Relaxed structures: amorphous Ge24Sb20Se56

A learned potential made each cell by melting and quenching, and DFT then relaxed it at 0 K.

A cell of the glass, with its volume free (Ge24Sb20Se56), relaxed in r2SCAN+rVV10:
100
Lattice="14.2273 0 0 0 14.2273 0 0 0 14.2273" pbc="T T T"
Sb 9.418 6.701 0.22
Ge 5.187 8.023 0.165
Se 2.81 8.156 0.193
Se 0.445 11.157 0.375
Se 11.92 3.655 0.498
Se 12.473 14.192 1.027
Se 3.747 11.3 1.136
Se 7.522 12.331 1.382
Se 9.291 1.317 1.575
Sb 6.93 2.524 1.701
Se 11.16 10.935 1.679
Ge 5.816 10.874 2.213
Se 6.173 8.532 2.282
Ge 1.508 3.034 2.407
Se 10.685 7.088 2.479
Sb 13.444 12.268 2.464
Se 2.261 5.527 2.643
Sb 13.944 6.212 2.57
Se 1.281 14.21 2.653
Se 3.893 2.58 2.804
Se 0.083 8.762 2.99
Ge 4.045 0.069 3.126
Se 8.098 4.489 3.309
Sb 9.755 9.38 3.256
Ge 7.571 13.066 3.661
Se 6.543 0.994 3.907
Se 11.744 3.091 4.027
Se 6.021 11.459 4.526
Se 9.739 12.89 4.565
Sb 6.036 4.976 4.762
Ge 1.316 0.504 4.946
Se 1.255 2.975 5.045
Ge 13.424 8.84 5.187
Sb 2.759 10.584 5.349
Sb 9.424 2.568 5.44
Se 3.264 8.069 5.465
Se 11.084 9.286 5.454
Se 3.432 14.086 5.638
Ge 13.21 2.503 5.77
Se 7.307 6.94 5.951
Se 13.497 0.148 6.141
Se 0.215 10.761 6.17
Sb 10.75 4.981 6.256
Se 13.744 6.81 6.403
Se 6.635 3.445 6.886
Ge 9.454 13.376 6.963
Se 10.514 1.215 7.427
Se 7.823 9.845 7.488
Se 3.398 5.237 7.625
Se 12.672 3.765 7.684
Se 3.691 11.302 7.678
Se 7.274 13.649 7.741
Ge 7.376 5.511 7.826
Ge 2.957 7.615 7.784
Se 11.017 12.003 8.159
Ge 0.589 7.632 8.418
Sb 1.004 1.784 8.739
Se 9.514 4.923 8.72
Se 4.557 1.213 8.936
Ge 9.598 10.251 8.935
Ge 6.595 11.523 8.918
Sb 4.473 9.295 9.242
Sb 13.655 10.008 9.189
Se 10.966 8.387 9.448
Sb 1.377 12.162 9.638
Se 13.175 0.609 9.791
Ge 4.365 5.002 9.797
Se 6.341 6.399 9.754
Ge 5.34 2.787 10.496
Ge 2.936 0.512 10.704
Se 1.439 3.444 10.65
Sb 0.533 6.01 10.703
Ge 9.733 6.597 10.669
Sb 7.977 2.198 10.766
Se 8.441 11.176 10.845
Se 11.842 5.196 11.145
Se 3.194 6.527 11.243
Sb 2.767 10.419 11.41
Se 14.178 8.903 11.546
Se 4.47 12.485 11.504
Ge 7.886 8.797 11.602
Se 7.33 0.066 12.027
Ge 13.419 1.58 12.021
Se 11.839 11.682 12.082
Se 10.868 0.915 12.204
Sb 0.186 13.115 12.397
Se 4.197 2.24 12.544
Se 5.863 9.623 12.807
Se 8.295 3.734 12.93
Ge 11.762 5.677 13.476
Se 9.45 9.099 13.562
Sb 12.629 9.697 13.63
Ge 5.859 0.82 13.822
Ge 4.174 13.151 13.819
Se 2.098 0.062 13.89
Ge 10.071 2.456 13.873
Sb 10.498 13.052 13.952
Sb 2.865 5.577 14.104
Se 5.508 5.674 14.216
Se 13.915 6.601 14.189

A cell of the glass, with its volume free (Ge24Sb20Se56), relaxed in r2SCAN+rVV10:
100
Lattice="14.2629 0 0 0 14.2629 0 0 0 14.2629" pbc="T T T"
Se 2.121 3.445 0.105
Ge 3.81 8.059 0.086
Se 4.503 10.47 0.124
Ge 0.015 1.805 0.307
Se 12.678 10.813 0.488
Ge 8.066 13.624 0.522
Se 1.33 8.529 0.569
Sb 5.359 13.821 0.746
Sb 1.934 12.343 1.31
Se 6.148 4.772 1.378
Se 7.781 8.38 1.427
Sb 11.957 13.75 2.227
Se 11.649 2.185 2.339
Se 9.921 5.237 2.268
Se 0.357 14.225 2.282
Ge 7.736 6.189 2.365
Se 4.464 7.754 2.547
Ge 4.464 10.138 2.499
Se 5.721 1.483 2.56
Sb 8.895 2.284 2.582
Se 8.918 13.883 2.741
Se 10.289 10.653 2.902
Sb 1.393 8.095 3.192
Se 12.979 7.92 3.354
Se 6.366 11.344 3.372
Ge 6.061 3.944 3.747
Sb 2.218 10.872 3.732
Se 0.139 4.184 3.82
Sb 8.136 9.448 3.786
Se 3.56 4.35 4.029
Ge 11.833 9.678 4.412
Ge 12.258 3.129 4.724
Se 7.157 6.149 4.679
Sb 10.889 5.567 4.805
Sb 5.623 0.207 4.886
Se 2.94 0.386 4.852
Ge 12.147 13.326 4.919
Se 8.807 1.904 5.156
Se 13.379 11.265 5.314
Ge 4.221 6.582 5.448
Ge 3.345 2.628 5.682
Se 13.71 0.562 5.924
Ge 0.576 5.084 5.929
Se 10.068 12.847 6.099
Se 1.807 7.08 6.245
Se 10.654 8.771 6.328
Se 5.512 2.221 6.55
Sb 9.016 4.108 6.578
Ge 2.574 12.566 6.766
Se 5.027 8.98 6.916
Ge 13.247 8.031 7.073
Se 12.843 5.498 7.195
Se 1.693 3.332 7.288
Se 5.021 5.23 7.598
Se 10.758 2.519 7.787
Sb 10.925 11.067 7.795
Se 4.918 12.659 7.787
Ge 13.333 13.816 8.135
Se 2.044 10.295 8.47
Ge 5.582 7.362 8.551
Se 8.444 10.945 8.627
Se 1.633 14.085 8.613
Sb 8.222 13.554 8.705
Ge 2.857 5.296 8.964
Ge 4.534 10.439 9.01
Se 7.858 7.404 9.123
Se 12.881 8.483 9.443
Se 13.27 1.536 9.817
Ge 1.657 12.083 9.951
Ge 4.519 14.038 10.003
Se 7.573 2.602 10.211
Se 10.276 13.844 10.164
Sb 10.325 2.267 10.323
Se 10.296 5.542 10.392
Sb 12.857 6.104 10.543
Se 4.142 7.549 10.459
Se 3.874 3.606 10.57
Se 13.704 11.939 10.822
Se 6.758 13.162 10.976
Sb 7.396 8.566 11.429
Se 3.466 12.208 11.408
Ge 13.642 14.236 11.584
Se 9.953 9.047 11.733
Sb 1.378 3.345 11.828
Ge 7.081 1.124 11.951
Se 1.598 6.166 12.044
Ge 4.161 5.589 12.224
Se 1.368 0.586 12.713
Se 7.259 6.38 12.815
Se 12.951 7.598 12.759
Sb 11.223 11.79 12.806
Sb 9.622 5.256 12.901
Se 12.908 3.86 12.953
Se 5.032 1.371 13.142
Se 11.96 0.118 13.232
Se 8.819 1.265 13.547
Ge 0.684 10.734 13.691
Sb 10.609 7.804 13.939
Se 8.818 11.58 13.882
Sb 0.123 5.619 14.196

A cell of the glass, with its volume free (Ge24Sb20Se56), relaxed in r2SCAN+rVV10:
100
Lattice="14.4142 0 0 0 14.4142 0 0 0 14.4142" pbc="T T T"
Ge 0.818 1.018 0.335
Se 13.757 6.45 0.292
Sb 6.649 10.456 0.527
Se 10.46 4.388 0.768
Se 10.967 11.828 0.865
Se 10.63 8.143 1.376
Se 11.345 0.95 1.466
Se 0.334 3.011 1.473
Se 0.296 13.559 1.746
Ge 9.691 13.663 1.655
Sb 8.197 3.944 1.848
Sb 3.073 11.209 2.152
Sb 4.365 2.46 2.307
Se 13.866 10.066 2.537
Se 4.485 5.113 2.651
Se 5.348 10.168 2.804
Se 8.071 6.264 3.02
Se 3.837 13.549 3.13
Ge 11.868 8.973 3.219
Se 1.562 6.864 3.261
Ge 11.333 1.924 3.609
Sb 1.785 2.592 3.627
Ge 1.605 14.342 3.567
Sb 8.393 10.845 3.729
Se 8.516 13.459 3.693
Se 12.239 4.044 3.9
Se 8.976 2.538 4.027
Ge 6.187 5.608 4.336
Ge 2.762 5.324 4.553
Se 10.818 10.613 4.587
Se 12.312 7.156 4.713
Se 2.549 10.262 4.691
Sb 5.636 1.445 4.756
Ge 0.174 7.897 4.992
Ge 0.016 10.41 4.969
Se 12.152 0.299 5.114
Ge 10.209 4.514 5.35
Sb 5.329 7.901 5.468
Se 0.839 13.55 5.66
Sb 6.68 3.741 6.146
Se 3.471 1.569 6.228
Se 7.897 8.082 6.221
Sb 3.113 12.354 6.259
Ge 8.228 10.611 6.51
Ge 12.407 1.737 7.02
Se -0.001 3.067 6.999
Se 1.026 6.983 7.019
Se 7.465 14.234 7.157
Se 10.435 2.964 7.333
Se 5.817 10.729 7.347
Sb 4.068 3.932 7.351
Se 12.206 9.555 7.706
Se 10.542 12.434 7.739
Se 4.716 6.946 7.843
Se 1.941 10.816 8.04
Ge 13.676 7.843 8.385
Sb 13.027 12.181 8.434
Ge 6.319 12.712 8.522
Se 8.393 5.517 8.697
Se 12.275 5.935 8.67
Sb 7.022 7.728 8.793
Se 12.631 0.627 9.112
Sb 9.316 14.221 9.179
Se 5.448 2.756 9.332
Se 4.251 13.612 9.303
Sb 14.348 2.959 9.607
Se 1.954 1.293 9.745
Se 1.832 5.043 9.892
Ge 3.08 11.642 9.948
Ge 6.98 4.391 10.226
Sb 10.281 9.679 10.236
Se 0.285 8.638 10.382
Se 7.742 12.47 10.359
Se 4.339 9.745 10.665
Ge 12.447 5.923 11.05
Se 5.563 6.026 11.214
Ge 0.456 6.403 11.245
Sb 12.454 11.323 11.179
Se 11.669 3.795 11.73
Se 1.555 12.261 11.675
Se 10.943 13.413 11.678
Ge 1.569 0.25 11.819
Sb 3.944 4.013 11.873
Sb 7.961 2.651 12.008
Ge 11.107 7.76 11.977
Se 9.014 6.713 12.507
Se 8.899 10.138 12.605
Se 13.878 0.758 12.809
Ge 9.703 4.478 12.912
Ge 4.017 9.644 13.02
Ge 9.687 12.224 13.32
Ge 1.351 6.799 13.467
Se 5.992 3.158 13.557
Se 2.959 0.947 13.655
Se 5.717 8.252 13.865
Se 1.831 9.15 13.854
Se 4.593 11.8 13.912
Se 3.077 5.331 14.054
Sb 12.51 8.69 14.11
Se 8.117 13.788 14.236

A cell of the glass, with its volume free (Ge24Sb20Se56), relaxed in r2SCAN+rVV10:
100
Lattice="14.4804 0 0 0 14.4804 0 0 0 14.4804" pbc="T T T"
Se 13.268 3.003 0.005
Se 6.857 0.157 0.139
Se 2.211 4.651 0.233
Sb 9.91 12.186 0.209
Sb 11.303 0.352 0.292
Sb 6.043 10.374 0.25
Ge 14.311 5.174 0.376
Se 1.783 8.419 0.481
Se 1.631 0.957 0.595
Se 12.356 8.944 0.595
Se 8.998 8.169 0.657
Ge 7.002 6.91 0.879
Se 14.241 12.362 0.937
Se 4.269 11.987 1.236
Ge 10.132 6.227 1.816
Ge 14.333 8.397 1.811
Ge 2.67 2.698 1.919
Se 5.421 8.429 1.895
Se 7.867 5.08 2.038
Ge 5.935 13.554 2.028
Ge 5.22 2.486 2.271
Se 13.878 6.151 2.521
Sb 11.123 1.833 2.853
Se 7.66 12.245 3.003
Ge 13.581 11.798 3.133
Se 11.242 11.492 3.257
Se 4.705 0.405 3.522
Se 1.14 2.929 3.712
Se 0.227 9.754 3.75
Se 8.694 1.493 3.763
Sb 8.07 8.965 3.807
Se 10.446 7.762 4.095
Se 5.021 4.033 4.228
Se 3.127 7.253 4.41
Se 14.462 13.593 4.369
Ge 8.614 13.741 4.648
Ge 12.362 0.275 4.762
Se 6.911 6.986 4.976
Se 11.972 4.572 5.117
Se 5.082 10.45 5.077
Ge 10.859 12.852 5.289
Sb 2.706 3.986 5.513
Sb 2.665 11.425 5.791
Sb 9.828 5.874 5.864
Sb 0.632 7.535 6.046
Sb 4.76 7.905 6.18
Se 8.616 10.156 6.181
Ge 5.734 2.536 6.295
Se 6.893 13.727 6.392
Se 13.371 1.587 6.57
Ge 6.661 11.357 6.726
Se 3.396 1.848 6.795
Se 5.922 4.915 7.371
Sb 12.682 8.729 7.392
Se 1.804 9.522 7.36
Ge 12.237 3.861 7.451
Sb 10.067 0.218 7.592
Se 9.699 3.208 7.635
Sb 10.691 11.698 7.714
Se 3.697 12.767 7.708
Se 1.403 5.858 7.906
Se 10.898 6.906 8.018
Se 13.204 12.399 8.258
Sb 12.615 0.359 8.895
Se 6.214 10.856 8.991
Ge 1.452 12.809 8.957
Sb 8.075 9.017 9.441
Se 13.496 8.581 9.824
Sb 8.414 14.01 9.783
Sb 5.927 4.844 9.931
Ge 0.577 6.778 9.909
Se 5.24 7.379 9.889
Ge 9.286 3.389 9.968
Sb 4.209 1.046 10.332
Se 10.363 10.177 10.317
Se 7.554 1.868 10.607
Se 8.413 5.482 10.564
Se 1.95 11.059 10.566
Se 1.69 0.383 10.692
Se 11.446 2.99 10.868
Se 14.2 4.876 11.095
Se 10.573 14.145 11.221
Se 2.237 7.528 11.445
Se 5.054 13.325 11.447
Se 7.913 8.973 12.024
Ge 10.565 11.901 12.016
Ge 5.779 7.972 12.131
Se 12.959 11.613 12.137
Ge 2.516 12.745 12.161
Se 4.38 2.474 12.6
Sb 0.389 8.772 12.763
Ge 13.515 6.36 12.851
Se 4.339 9.719 12.871
Sb 1.713 2.571 13.039
Se 11.137 6.011 13.134
Ge 11.276 3.622 13.205
Se 5.823 6.011 13.479
Ge 4.524 14.474 13.739
Se 9.574 2.302 14.234
Ge 12.416 11.278 14.41

A cell of the glass, with its volume free (Ge24Sb20Se56), relaxed in r2SCAN+rVV10:
100
Lattice="14.3809 0 0 0 14.3809 0 0 0 14.3809" pbc="T T T"
Sb 11.124 5.423 0.089
Ge 0.966 0.48 0.432
Ge 3.975 2.124 0.435
Ge 6.121 9.837 0.356
Se 3.993 8.7 0.46
Se 9.945 11.529 0.634
Ge 8.407 6.729 1.302
Se 3.331 14.362 1.255
Se 0.551 12.407 1.361
Se 10.188 3.473 1.542
Se 12.768 9.371 1.627
Se 11.795 0.473 1.738
Ge 6.511 4.214 1.876
Se 12.808 5.845 2.023
Se 0.625 2.432 2.18
Se 3.967 3.776 2.151
Se 7.657 14.186 2.334
Ge 11.466 11.182 2.422
Ge 8.468 11.964 2.431
Ge 2.953 9.406 2.602
Se 6.523 10.593 2.58
Ge 13.017 13.025 2.674
Se 6.439 6.44 2.793
Se 1.456 7.458 2.828
Se 9.541 8.189 2.931
Ge 2.146 11.859 3.289
Ge 14.077 8.888 3.546
Sb 12.85 1.948 3.602
Ge 11.275 6.756 3.579
Ge 2.686 0.162 3.768
Sb 9.033 1.127 4.096
Ge 2.348 2.776 4.064
Se 7.146 2.927 4.238
Se 9.932 11.491 4.27
Se 4.481 8.901 4.482
Se 4.876 13.882 4.749
Se 13.558 14.055 4.735
Se 10.421 4.872 4.793
Se 0.449 10.766 4.773
Se 12.683 7.871 5.176
Sb 5.117 1.86 5.639
Ge 8.139 5.813 5.621
Se 4.305 5.53 5.707
Sb 2.732 7.579 5.993
Ge 0.195 4.201 6.273
Sb 8.211 13.882 6.426
Se 7.077 10.358 6.547
Se 9.38 7.951 6.642
Se 1.36 1.985 6.658
Sb 4.578 10.982 6.709
Sb 10.806 5.793 7.407
Se 11.946 11.355 7.441
Ge 13.639 1.004 7.596
Se 6.741 1.309 7.576
Sb 6.721 7.97 7.625
Se 12.672 3.32 7.722
Se 10.239 0.406 7.798
Se 8.646 4.52 7.817
Sb 3.586 4.284 7.917
Se 1.397 5.599 8.111
Se 3.937 8.83 8.108
Se 1.308 11.683 8.056
Se 13.533 8.22 8.84
Ge 13.71 10.567 8.845
Se 3.54 0.036 8.919
Ge 10.907 12.831 8.992
Sb 5.487 12.697 9.167
Se 5.26 5.653 9.448
Sb 9.79 9.251 9.607
Se 9.035 11.716 9.925
Ge 1.811 13.155 9.879
Se 7.326 8.542 10.108
Se 0.067 0.41 10.268
Ge 8.849 2.373 10.252
Se 5.757 2.525 10.474
Se 11.286 5.786 10.469
Sb 13.157 3.97 10.635
Se 11.48 1.964 10.775
Ge 12.569 13.279 10.816
Se 13.538 11.13 11.1
Sb 4.096 7.146 11.245
Sb 12.808 7.711 11.39
Sb 4.535 10.923 11.357
Se 8.618 0.183 11.501
Sb 6.04 0.178 11.564
Se 1.774 6.034 11.576
Se 2.462 12.367 12.012
Se 10.639 8.904 12.078
Ge 6.258 3.672 12.548
Se 8.74 3.896 12.453
Se 11.829 13.432 13.001
Se 2.415 2.708 13.129
Ge 12.088 1.556 13.258
Se 13.304 4.419 13.313
Se 6.024 11.804 13.34
Sb 5.176 5.935 13.687
Se 7.737 8.375 13.905
Sb 9.41 1.827 13.997
Sb 2.305 5.207 13.994
Se 6.249 1.774 14.153

A cell of the glass, with its volume free (Ge24Sb20Se56), relaxed in r2SCAN+rVV10:
100
Lattice="14.3168 0 0 0 14.3168 0 0 0 14.3168" pbc="T T T"
Ge 3.35 2.774 0.018
Se 11.183 2.383 0.307
Se 5.629 5.41 0.395
Sb 1.989 6.638 0.381
Se 3.914 10.758 0.451
Se 13.649 6.745 0.563
Ge 10.359 11.81 0.647
Ge 8.838 2.204 0.688
Ge 5.715 3.045 0.672
Ge 2.564 0.546 0.8
Sb 6.003 12.331 0.767
Ge 13.709 12.934 1.027
Se 1.788 4.174 1.135
Ge 7.726 6 1.364
Ge 4.598 8.463 1.38
Sb 10.737 8.483 1.392
Sb 0.647 10.473 1.47
Se 8.918 10.336 1.835
Se 0.427 0.61 1.897
Se 8.046 0.537 2.199
Se 11.57 13.197 2.177
Se 8.595 3.988 2.343
Se 4.359 14.19 2.281
Se 2.39 7.923 2.605
Ge 6.027 1.839 2.894
Se 13.237 4.041 3.191
Se 6.025 9.341 3.204
Ge 7.057 7.218 3.422
Sb 12.883 10.101 3.426
Se 2.104 11.507 3.375
Sb 11.665 2.003 4.043
Se 2.451 2.748 4.115
Sb 10.789 5.861 4.116
Se 5.318 5.795 4.21
Sb 14.151 7.625 4.346
Sb 8.969 12.504 4.468
Sb 0.006 12.33 4.65
Se 8.811 7.448 4.986
Sb 0.303 3.723 5.349
Se 10.083 3.623 5.481
Se 10.072 0.144 5.796
Se 10.254 10.682 5.828
Se 6.683 12.565 5.791
Se 13.364 1.499 5.93
Ge 3.369 1.705 5.997
Se 12.124 7.007 5.97
Se 5.681 2.382 6.169
Ge 4.719 6.873 6.238
Se 3.016 13.669 6.173
Se 4.714 9.302 6.345
Se 2.57 5.894 6.505
Se 14.015 10.618 6.579
Ge 1.167 7.87 6.709
Ge 7.799 4.971 6.803
Sb 7.544 0.12 7.359
Sb 11.173 12.374 7.56
Ge 10.63 2.666 7.935
Ge 2.897 9.181 7.88
Se 2.415 2.464 8.071
Se 5.993 6.127 8.096
Se 9.852 8.415 8.43
Ge 9.367 6.097 8.452
Se 13.988 7.462 8.522
Se 8.184 3.125 8.692
Ge 14.307 11.627 8.688
Sb 2.531 14.173 8.71
Sb 5.457 2.756 8.781
Se 14.185 13.963 8.804
Se 11.411 4.828 8.997
Se 8.913 12.473 9.006
Se 5.603 0.211 9.267
Se 2.279 11.082 9.285
Se 12.316 10.752 9.632
Se 3.505 7.731 9.721
Sb 7.754 8.621 10.02
Ge 1.231 7.548 10.316
Se 8.221 6.077 10.696
Se 10.752 0.972 10.871
Se 5.556 11.559 11.258
Sb 10.458 12.627 11.284
Sb 1.489 1.269 11.414
Ge 10.529 5.153 11.498
Se 0.796 5.544 11.512
Se 11.534 7.416 11.509
Se 9.081 9.921 11.849
Se 3.341 2.968 11.972
Se 0.509 9.086 12.009
Ge 3.933 9.789 12.266
Ge 13.591 7.097 12.544
Sb 5.234 13.776 12.634
Se 13.958 2.611 12.692
Se 5.93 8.343 12.681
Ge 12.118 1.135 12.787
Ge 7.034 10.483 13.049
Se 13.078 13.248 12.972
Sb 2.372 13.274 13.01
Se 7.302 2.425 13.231
Se 9.088 13.26 13.555
Se 11.828 10.175 13.989
Se 9.193 6.966 14.104
